Relaxed structures: Fm-3m ThN(110) on R-3m Sr2NBr(10-11)

6 cells of ThN(110) on 4 of Sr2NBr(10-11), with [1-10] along [01-1-1]; the film is strained by +4.6% and −2.1% in the plane and −1.3% along its normal. The learned potential PET-MAD placed the film on the substrate, for up to three pairs of terminations. DFT then relaxed up to 6 Å on each side of the interface, with the rest of the substrate held and the rest of the film rigid, and the same atoms of each slab alone.

The slab of R-3m Sr2NBr(10-11) alone (24 Br, 24 N and 48 Sr atoms), relaxed in r2SCAN+rVV10:
96
Lattice="-1.9615 7.3704 0 -13.7307 -7.3704 0 0 0 33.6" pbc="T T F"
Br -13.739 -6.308 6.564
Br -7.854 1.062 6.564
Sr -11.844 -4.009 7.578
Sr -7.769 -3.999 7.572
Sr -5.96 3.361 7.578
Sr -1.884 3.371 7.572
N -9.812 -2.822 8.546
N -3.927 4.548 8.546
N -13.731 -2.772 8.577
N -5.885 -2.772 8.577
Sr -7.853 -1.121 9.175
Sr -1.968 6.25 9.175
Sr -11.756 -1.218 9.34
Sr -3.91 -1.218 9.34
Br -11.737 -6.077 10.005
Br -9.839 1.294 10.001
Br -5.852 1.293 10.005
Br -1.993 1.294 10.001
Sr -13.756 -3.584 10.93
Sr -9.781 -3.599 10.902
Sr -7.872 3.787 10.93
Sr -3.896 3.771 10.902
N -11.772 -2.078 11.781
N -7.846 -2.067 11.795
N -3.926 -2.078 11.781
N -1.961 5.303 11.795
Sr -13.731 -0.598 12.68
Sr -9.808 -0.598 12.68
Sr -5.885 -0.598 12.68
Sr -1.962 -0.598 12.68
Br -13.731 -5.512 13.444
Br -11.769 1.858 13.444
Br -7.846 1.858 13.444
Br -3.923 1.858 13.444
Sr -11.769 -3.057 14.208
Sr -7.846 -3.057 14.208
Sr -5.885 4.314 14.208
Sr -1.962 4.314 14.208
N -13.731 -1.566 15.123
N -9.808 -1.566 15.123
N -5.885 -1.566 15.123
N -3.923 5.804 15.123
Sr -11.769 -0.076 16.037
Sr -7.846 -0.076 16.037
Sr -3.923 -0.076 16.037
Sr -1.962 7.295 16.037
Br -11.769 -4.99 16.801
Br -9.808 2.38 16.801
Br -5.885 2.38 16.801
Br -1.962 2.38 16.801
Sr -13.731 -2.535 17.566
Sr -9.808 -2.535 17.566
Sr -5.885 -2.534 17.566
Sr -3.923 4.836 17.566
N -11.769 -1.044 18.48
N -7.846 -1.044 18.48
N -3.923 -1.044 18.48
N -1.962 6.326 18.48
Sr -13.731 0.446 19.394
Sr -9.808 0.446 19.394
Sr -5.885 0.446 19.394
Sr -1.962 0.446 19.394
Br -13.731 -4.468 20.159
Br -9.808 -4.468 20.159
Br -7.846 2.902 20.159
Br -3.923 2.902 20.159
Sr -11.769 -2.013 20.923
Sr -7.846 -2.012 20.923
Sr -3.923 -2.013 20.923
Sr -1.962 5.358 20.923
N -13.73 -0.544 21.809
N -9.808 -0.538 21.824
N -5.884 -0.544 21.809
N -1.962 -0.538 21.824
Sr -13.706 -6.389 22.665
Sr -11.796 0.996 22.694
Sr -7.821 0.982 22.665
Sr -3.949 0.996 22.694
Br -11.743 -3.906 23.618
Br -7.877 -3.905 23.611
Br -5.859 3.465 23.618
Br -1.993 3.465 23.611
Sr -9.816 -1.407 24.247
Sr -3.931 5.963 24.247
Sr -13.726 -1.486 24.414
Sr -5.879 -1.486 24.414
N -13.731 -7.216 24.994
N -11.773 0.214 25.035
N -7.847 0.156 24.994
N -3.927 0.214 25.035
Sr -11.85 -5.98 26.009
Sr -9.734 1.397 25.994
Sr -5.965 1.391 26.009
Sr -1.888 1.395 25.994
Br -13.733 -3.685 27.056
Br -7.847 3.687 27.054

The strained slab of Fm-3m ThN(110) alone (42 N and 42 Th atoms), relaxed in r2SCAN+rVV10:
84
Lattice="-1.9615 7.3704 0 -13.7307 -7.3704 0 0 0 24" pbc="T T F"
Th -11.628 -5.571 6.533
Th -12.403 -1.835 6.533
Th -3.355 0.459 6.522
Th -8.879 2.993 6.55
Th -4.18 4.188 6.509
Th -7.901 -0.692 6.65
N -10.285 -1.301 6.848
N -5.467 -0.076 6.878
N -13.762 -6.088 6.97
N -11.207 2.403 6.979
N -6.543 3.587 6.965
N -2.063 4.7 6.981
N -12.316 -3.619 8.308
N -7.37 -2.641 8.266
N -2.572 -1.169 8.299
N -13.24 -0.164 8.311
N -8.41 1.261 8.266
N -3.465 2.192 8.302
Th -1.031 2.997 8.251
Th -2.012 6.68 8.262
Th -9.808 -3.15 8.481
Th -4.99 -1.939 8.481
Th -10.795 0.553 8.483
Th -5.976 1.775 8.477
N -0.551 1.156 10.14
N -1.506 4.836 10.143
Th -11.82 -5.601 10.215
N -9.369 -4.992 10.24
Th -12.803 -1.913 10.181
Th -7.894 -0.689 10.228
Th -2.984 0.536 10.189
Th -8.875 2.996 10.238
N -6.422 3.612 10.239
Th -3.972 4.222 10.221
N -10.366 -1.308 10.261
N -5.421 -0.071 10.251
N -12.307 -3.762 12.042
Th -9.856 -3.145 12.041
N -7.403 -2.533 12.042
Th -4.952 -1.917 12.041
N -2.5 -1.305 12.042
N -13.288 -0.077 12.042
Th -10.836 0.54 12.041
N -8.384 1.152 12.042
Th -5.933 1.769 12.041
N -3.48 2.38 12.042
Th -1.029 2.997 12.041
Th -2.01 6.682 12.041
N -9.362 -4.989 13.739
N -10.343 -1.304 13.739
N -5.439 -0.075 13.739
N -0.535 1.153 13.739
N -6.42 3.61 13.739
N -1.516 4.838 13.739
Th -11.817 -5.598 13.763
Th -12.798 -1.913 13.763
Th -7.894 -0.684 13.763
Th -2.99 0.544 13.763
Th -8.875 3.001 13.763
Th -3.971 4.229 13.763
Th -9.853 -3.144 15.609
Th -4.949 -1.915 15.609
Th -10.834 0.542 15.609
Th -5.93 1.77 15.609
Th -1.026 2.998 15.609
Th -2.007 6.684 15.609
N -12.303 -3.758 15.759
N -7.399 -2.53 15.759
N -2.496 -1.301 15.759
N -13.284 -0.073 15.759
N -8.38 1.156 15.759
N -3.476 2.384 15.759
N -9.363 -4.985 17.005
N -10.344 -1.3 17.005
N -5.44 -0.071 17.005
N -0.536 1.157 17.005
N -6.42 3.614 17.005
N -1.517 4.842 17.005
Th -11.814 -5.598 17.263
Th -12.795 -1.913 17.263
Th -7.891 -0.684 17.263
Th -2.987 0.544 17.263
Th -8.871 3.001 17.263
Th -3.968 4.229 17.263
